Relaxed crystal structures

La2ThB6C3 (R-3m), relaxed in r2SCAN+rVV10:
{"group": "R-3m", "cell": {"a": 6.708, "c": 11.657}, "sites": [["La", "6c", 0, 0, 0.3131], ["Th", "3a", 0, 0, 0], ["B", "18g", 0.2774, 0, 0.5], ["C", "9d", 0.5, 0, 0.5]]}

ThBC (Cmcm), relaxed in r2SCAN+rVV10:
{"group": "Cmcm", "cell": {"a": 3.873, "b": 12.709, "c": 3.554}, "sites": [["Th", "4c", 0, 0.1413, 0.25], ["B", "4c", 0, 0.4617, 0.25], ["C", "4c", 0, 0.3404, 0.25]]}

LaTh2B2C3 (P2/m), relaxed in r2SCAN+rVV10:
{"group": "P2/m", "cell": {"a": 3.796, "b": 3.774, "c": 9.357, "beta": 99.4}, "sites": [["La", "1a", 0, 0, 0], ["C", "1e", 0.5, 0.5, 0], ["Th", "2n", 0.6092, 0.5, 0.2952], ["C", "2m", 0.1193, 0, 0.2794], ["B", "2m", 0.1254, 0, 0.4373]]}

LaTh2B2C3 (Pm), no spin, relaxed in r2SCAN+rVV10:
{"group": "Pm", "cell": {"a": 3.831, "b": 3.79, "c": 9.355, "beta": 97.86}, "sites": [["Th", "1a", 0, 0, 0], ["C", "1b", 0.5072, 0.5, -0.0252], ["La", "1b", 0.5908, 0.5, 0.3039], ["Th", "1b", 0.4196, 0.5, 0.7088], ["C", "1a", 0.0878, 0, 0.2732], ["C", "1a", 0.9091, 0, 0.7266], ["B", "1a", 0.1032, 0, 0.4294], ["B", "1a", 0.9096, 0, 0.5703]]}

ThC2 (C2/c), relaxed in r2SCAN+rVV10:
{"group": "C2/c", "cell": {"a": 6.727, "b": 4.225, "c": 6.729, "beta": 103.37}, "sites": [["Th", "4e", 0, 0.2073, 0.25], ["C", "8f", 0.3009, 0.1317, 0.0529]]}

LaTh3C8 (C2), relaxed in r2SCAN+rVV10:
{"group": "C2", "cell": {"a": 6.711, "b": 4.273, "c": 13.682, "beta": 104.04}, "sites": [["La", "2a", 0, 0.207, 0], ["Th", "2b", 0, 0.2161, 0.5], ["Th", "4c", 0.0011, 0.803, 0.2564], ["C", "4c", 0.7047, 0.1404, 0.1061], ["C", "4c", 0.3019, 0.8724, 0.1582], ["C", "4c", 0.6994, 0.8759, 0.3513], ["C", "4c", 0.3004, 0.139, 0.4032]]}

Th3C5 (C2), relaxed in r2SCAN+rVV10:
{"group": "C2", "cell": {"a": 6.686, "b": 3.999, "c": 9.869, "beta": 94.71}, "sites": [["Th", "2a", 0, 0, 0], ["Th", "4c", 0.6562, 0.1297, 0.3484], ["C", "2b", 0, 0.1781, 0.5], ["C", "4c", 0.3605, 0.9396, 0.1358], ["C", "4c", 0.2915, 0.1755, 0.2131]]}

ThC2 (P3121), relaxed in r2SCAN+rVV10:
{"group": "P3_121", "cell": {"a": 3.99, "c": 10.066}, "sites": [["Th", "3a", 0.2445, 0, "1/3"], ["C", "6c", 0.6862, 0.527, 0.5364]]}

ThC2 (P3121), relaxed in PBEsol:
{"group": "P3_121", "cell": {"a": 3.957, "c": 9.962}, "sites": [["Th", "3a", 0.237, 0, "1/3"], ["C", "6c", 0.6848, 0.5225, 0.5362]]}

ThC2 (C2/c), relaxed in r2SCAN+rVV10:
{"group": "C2/c", "cell": {"a": 7.039, "b": 3.961, "c": 13.399, "beta": 96.09}, "sites": [["Th", "8f", 0.1032, 0.1654, 0.1256], ["C", "8f", 0.0841, 0.6523, 0.2772], ["C", "8f", 0.2192, 0.6268, 0.0272]]}

ThC2 (C2), relaxed in r2SCAN+rVV10:
{"group": "C2", "cell": {"a": 6.835, "b": 4.065, "c": 16.759, "beta": 95.3}, "sites": [["Th", "2a", 0, 0, 0], ["Th", "4c", 0.9474, 0.5936, 0.2], ["Th", "4c", 0.8589, 0.9638, 0.3993], ["C", "4c", 0.7697, 0.1634, 0.1213], ["C", "4c", 0.6756, 0.9305, 0.0783], ["C", "4c", 0.2031, 0.9166, 0.3214], ["C", "4c", 0.1168, 0.1564, 0.2778], ["C", "4c", 0.9252, 0.4478, 0.5222]]}
